Computed properties of Nb11Os (Immm)

Nb11Os was modelled from Nb11Ru (Immm; itself a constructed crystal) by replacing Ru by Os.

Structure relaxed by r2SCAN in a DFT program. Relaxed separately: the hybrid HSE06, PBEsol and the machine-learned potential SevenNet-0.

Computing times, on virtual CPUs of a shared AMD EPYC server
Method | k-points | One run
r2SCAN | 7×7×7 | 1.9 min on 1 CPU
PBEsol | 7×7×7 | 75 s on 1 CPU
r2SCAN+rVV10 | 7×7×7 | 63 s on 1 CPU
HSE06 | 7×7×7 | 55 s on 16 CPUs
SevenNet-0 | n/a | under 1 s on 1 CPU
One run is the wall time to compute the 12-atom cell from scratch, at fixed geometry with those k-points, plus any analysis of its bands, orbitals and charges, which differs between methods.

HSE06 tends to make a metal's bands too wide and its moments too large, so a GGA is often nearer to measurement. The density of states is a broadened average over interpolated bands, and can be 20% or more from the value at the Fermi level itself.

The crystal is orthorhombic (Immm). Its primitive cell in POSCAR format:
Nb11Os
1.0
-4.6411 0 0
0 6.5659 0
2.3206 -3.2829 -6.9143
Nb Os
11 1
Direct
0 0 0
0.5 0.7434 0
0.5 0.2566 0
0.6666 0.6666 0.3331
0.3334 0.3334 0.6669
0.3346 0.8346 0.6693
0.6654 0.1654 0.3307
0.8365 0.0899 0.673
0.1635 0.9101 0.327
0.8365 0.583 0.673
0.1635 0.417 0.327
0 0.5 0

At 0 K, r2SCAN finds no imaginary vibration at the zone centre.

Volume per atom (Å³): r2SCAN gives 17.56, HSE06 gives 17.37, PBEsol gives 17.10, SevenNet-0 gives 17.87
Bulk modulus (GPa): PBEsol gives 199, SevenNet-0 gives 190
Density of states within 0.4 eV of E_F (states/eV per atom): r2SCAN gives 1.08, HSE06 gives 0.89, PBEsol gives 1.08
Shear modulus (GPa): PBEsol gives 45, SevenNet-0 gives 13
Debye temperature from elasticity (K): PBEsol gives 281, SevenNet-0 gives 152
Highest phonon at Γ (cm⁻¹): r2SCAN gives 238, PBEsol gives 242, SevenNet-0 gives 168

It has no band gap in r2SCAN, and the states at the Fermi level are mainly Nb d. It has none in HSE06 either.